Relaxed structures from a DFT study of gaseous Si(iPr)Cl2; name: dichloro(isopropyl)silicon

They can include metastable forms and fragments. An ion may have rearranged or come apart. Learned potentials proposed many of the starting structures.

The neutral form of Si(iPr)Cl2 (3 C, 2 Cl, 7 H and 1 Si atoms, doublet), relaxed in ωB97X-D3(BJ):
13
pbc="F F F"
Si 1.258 0.682 -1.151
C -1.128 -0.763 -0.766
C 0.21 -0.459 -0.082
C 0.022 0.127 1.325
H -1.723 0.156 -0.894
H -1.723 -1.462 -0.155
H -0.991 -1.216 -1.761
H 0.8 -1.391 -0.007
H 0.985 0.321 1.822
H -0.536 1.075 1.284
H -0.551 -0.574 1.954
Cl 0.304 2.498 -1.332
Cl 3.072 1.007 -0.236

The cation of Si(iPr)Cl2 (3 C, 2 Cl, 7 H and 1 Si atoms, charge +1, singlet), relaxed in ωB97X-D3(BJ):
13
pbc="F F F"
Si 1.727 -0.006 0
C -0.743 0.874 -0.961
C -0.067 -0.306 -0.238
C -0.749 -0.714 1.081
H -1.784 0.596 -1.185
H -0.251 1.123 -1.913
H -0.764 1.775 -0.329
H -0.057 -1.184 -0.92
H -0.262 -1.576 1.56
H -0.77 0.121 1.798
H -1.79 -0.995 0.864
Cl 2.76 1.158 -1.193
Cl 2.75 -0.866 1.436

The anion of Si(iPr)Cl2 (3 C, 2 Cl, 7 H and 1 Si atoms, charge -1, singlet), relaxed in ωB97X-D3(BJ):
13
pbc="F F F"
Si 1.317 -1.29 0.356
C -1.088 -0.421 -0.904
C 0.108 0.147 -0.134
C -0.356 0.888 1.124
H -1.826 0.366 -1.159
H -1.618 -1.183 -0.302
H -0.768 -0.906 -1.84
H 0.662 0.846 -0.785
H -1.088 1.685 0.886
H -0.847 0.194 1.831
H 0.493 1.35 1.652
Cl 2.988 0.023 0.98
Cl 2.023 -1.699 -1.703

The neutral form of Si(iPr)Cl (3 C, 1 Cl, 7 H and 1 Si atoms, singlet), relaxed in ωB97X-D3(BJ):
12
pbc="F F F"
Si -0.56 -2.04 -0.034
C -1.054 0.7 0.449
C -0.276 -0.223 -0.5
C 1.207 0.156 -0.568
H -0.63 0.662 1.455
H -1.008 1.737 0.101
H -2.112 0.427 0.521
H -0.709 -0.129 -1.506
H 1.771 -0.501 -1.238
H 1.328 1.18 -0.935
H 1.666 0.096 0.421
Cl 0.376 -2.066 1.834

The cation of Si(iPr)Cl (3 C, 1 Cl, 7 H and 1 Si atoms, charge +1, doublet), relaxed in ωB97X-D3(BJ):
12
pbc="F F F"
Si -0.439 -1.942 0.083
C -1.075 0.71 0.456
C -0.279 -0.149 -0.535
C 1.223 0.156 -0.587
H -0.65 0.672 1.46
H -1.016 1.744 0.105
H -2.134 0.441 0.499
H -0.728 -0.134 -1.532
H 1.768 -0.499 -1.27
H 1.332 1.179 -0.959
H 1.682 0.11 0.403
Cl 0.316 -2.288 1.878

The anion of Si(iPr)Cl (3 C, 1 Cl, 7 H and 1 Si atoms, charge -1, doublet), relaxed in ωB97X-D3(BJ):
12
pbc="F F F"
Si -0.55 -2.126 -0.078
C -1.043 0.713 0.432
C -0.282 -0.236 -0.497
C 1.19 0.172 -0.577
H -0.668 0.616 1.456
H -0.929 1.766 0.129
H -2.111 0.477 0.452
H -0.718 -0.153 -1.506
H 1.738 -0.456 -1.287
H 1.311 1.223 -0.884
H 1.667 0.052 0.401
Cl 0.397 -2.048 1.958
